Relaxed structures: P-3m1 MgI2(01-11) on I4/mmm Ca4P2O(110)

3 cells of MgI2(01-11) on 2 of Ca4P2O(110), with [11-2-3] along [1-1-1]; the film is strained by +1.5% and −3.0% in the plane and +0.7% along its normal. The learned potential PET-MAD placed the film on the substrate, for up to three pairs of terminations. DFT then relaxed up to 6 Å on each side of the interface, with the rest of the substrate held and the rest of the film rigid, and the same atoms of each slab alone.

The interface (48 Ca, 36 I, 18 Mg, 12 O and 24 P atoms), relaxed in r2SCAN+rVV10:
138
Lattice="3.1699 7.5041 0 -9.5097 7.5041 0 0 0 51.2" pbc="T T F"
Ca -8.337 7.503 6.771
Ca -1.997 7.503 6.771
O -6.477 7.495 7.97
O -0.137 7.495 7.97
P 0.123 2.134 8.224
P -3.046 5.366 8.23
P -3.047 9.638 8.224
P -6.216 12.87 8.23
Ca -3.102 2.547 8.284
Ca -6.265 4.957 8.285
Ca 0.074 4.957 8.285
Ca -6.272 10.051 8.284
Ca -4.618 7.503 9.395
Ca 1.722 7.503 9.395
Ca -7.806 7.5 9.787
Ca -1.466 7.5 9.787
O -3.181 7.505 11.213
O 3.159 7.505 11.213
Ca -0.019 2.568 11.255
Ca -3.19 4.932 11.257
P -6.295 5.453 11.257
P 0.045 5.453 11.257
P -6.296 9.553 11.253
P 0.044 9.553 11.253
Ca -3.189 10.072 11.255
Ca -6.36 12.437 11.257
Ca -7.925 7.504 12.795
Ca -4.755 7.504 12.795
Ca -1.585 7.504 12.795
Ca 1.585 7.504 12.795
P 0 2.041 14.38
Ca -3.17 2.6 14.38
Ca 0 4.904 14.38
P -3.17 5.463 14.38
O -6.34 7.504 14.38
O 0 7.504 14.38
P -3.17 9.545 14.38
Ca -6.34 10.104 14.38
Ca -3.17 12.408 14.38
P -6.34 12.967 14.38
Ca -7.925 7.504 15.965
Ca -4.755 7.504 15.965
Ca -1.585 7.504 15.965
Ca 1.585 7.504 15.965
O 0 0 17.55
Ca 0 2.6 17.55
Ca -3.17 4.904 17.55
P -6.34 5.463 17.55
P 0 5.463 17.55
O -3.17 7.504 17.55
P -6.34 9.545 17.55
P 0 9.545 17.55
Ca -3.17 10.104 17.55
Ca -6.34 12.408 17.55
Ca -7.925 7.504 19.135
Ca -4.755 7.504 19.135
Ca -1.585 7.504 19.135
Ca 1.585 7.504 19.135
Ca -0.044 4.94 20.617
P -3.129 5.452 20.641
P 0.037 2.053 20.669
Ca -3.196 2.576 20.684
O -0.012 7.392 20.73
O -6.351 7.656 20.721
P -3.126 9.522 20.682
Ca -6.375 10.09 20.65
Ca -3.203 12.362 20.672
P -6.31 12.965 20.699
Ca -4.625 7.508 22.127
Ca 1.68 7.482 22.192
Ca -7.792 7.515 22.499
Ca -1.453 7.499 22.555
P -6.242 5.314 23.526
Ca 0.028 2.531 23.612
Ca -3.182 4.903 23.576
P 0.157 9.615 23.623
Ca -3.048 9.984 23.824
Ca -6.151 12.562 23.789
P 0.087 5.407 23.886
O -3.289 7.493 23.89
O 3.092 7.509 23.899
P -6.277 9.639 23.889
Ca -5.101 7.226 25.137
Ca 1.403 7.707 25.327
Mg -0.431 5.015 26.264
Mg -6.691 9.942 26.33
I -3.281 4.968 26.925
I -0.042 2.308 27.057
I -3.702 10.106 27.203
I -6.88 12.745 27.191
I -6.46 7.33 27.817
I -0.57 7.742 27.916
Mg -3.51 7.492 28.136
I -6.569 9.974 30.538
I -0.301 4.775 30.633
I -3.525 7.292 30.856
Mg -0.601 7.54 30.94
Mg -3.877 10.223 31.1
I -1.03 10.462 31.12
Mg -7.064 12.647 31.063
I 2.22 8.017 31.166
I -4.145 13.072 31.245
I -0.853 7.396 33.898
I -4.023 9.897 33.898
I -7.193 12.399 33.898
Mg 1.984 7.772 34.188
Mg -1.186 10.273 34.188
Mg -4.356 12.775 34.188
I -1.52 3.147 34.478
I -4.69 5.649 34.478
I -7.86 8.15 34.478
I 1.755 7.492 37.108
I -1.414 9.993 37.108
I -4.584 12.495 37.108
Mg -1.747 2.865 37.398
Mg -4.917 5.367 37.398
Mg -8.087 7.868 37.398
I 1.089 3.243 37.687
I -2.081 5.745 37.687
I -5.251 8.246 37.687
I -1.963 2.607 40.328
I -5.133 5.109 40.328
I -8.303 7.61 40.328
Mg 0.878 2.964 40.606
Mg -2.292 5.466 40.606
Mg -5.462 7.967 40.606
I 0.58 5.863 40.752
I -2.59 8.364 40.752
I -5.76 10.866 40.752
I 0.721 2.768 43.521
I -2.449 5.269 43.521
I -5.619 7.771 43.521
Mg 0.461 5.718 43.58
Mg -2.709 8.219 43.58
Mg -5.879 10.72 43.58
I -0.055 8.327 44.391
I -3.225 10.829 44.391
I -6.395 13.33 44.391

The strained slab of P-3m1 MgI2(01-11) alone (36 I and 18 Mg atoms), relaxed in r2SCAN+rVV10:
54
Lattice="3.1699 7.5041 0 -9.5097 7.5041 0 0 0 30.24" pbc="T T F"
I 0.267 2.31 6.523
I -2.903 4.811 6.523
I -6.073 7.312 6.523
Mg -0.25 4.922 7.331
Mg -3.42 7.423 7.331
Mg -6.59 9.925 7.331
I -0.513 7.872 7.388
I -3.683 10.373 7.388
I -6.853 12.875 7.388
I -0.373 4.771 10.159
I -3.543 7.273 10.159
I -6.712 9.774 10.159
Mg -0.67 7.67 10.299
Mg -3.84 10.171 10.299
Mg -7.01 12.672 10.299
I 2.171 8.024 10.586
I -0.999 10.525 10.586
I -4.169 13.027 10.586
I -0.875 7.389 13.225
I -4.045 9.891 13.225
I -7.215 12.392 13.225
Mg 1.962 7.765 13.515
Mg -1.207 10.267 13.515
Mg -4.377 12.768 13.515
I -1.542 3.141 13.804
I -4.712 5.642 13.804
I -7.882 8.143 13.804
I 1.734 7.485 16.434
I -1.436 9.987 16.434
I -4.606 12.488 16.434
Mg -1.769 2.859 16.724
Mg -4.939 5.36 16.724
Mg -8.108 7.861 16.724
I 1.067 3.236 17.014
I -2.103 5.738 17.014
I -5.273 8.239 17.014
I -1.985 2.601 19.655
I -5.155 5.102 19.655
I -8.325 7.604 19.655
Mg 0.856 2.958 19.933
Mg -2.314 5.459 19.933
Mg -5.484 7.96 19.933
I 0.559 5.856 20.078
I -2.611 8.358 20.078
I -5.781 10.859 20.078
I 0.699 2.761 22.847
I -2.471 5.263 22.847
I -5.641 7.764 22.847
Mg 0.439 5.711 22.906
Mg -2.731 8.213 22.906
Mg -5.901 10.714 22.906
I -0.077 8.32 23.717
I -3.247 10.822 23.717
I -6.417 13.323 23.717
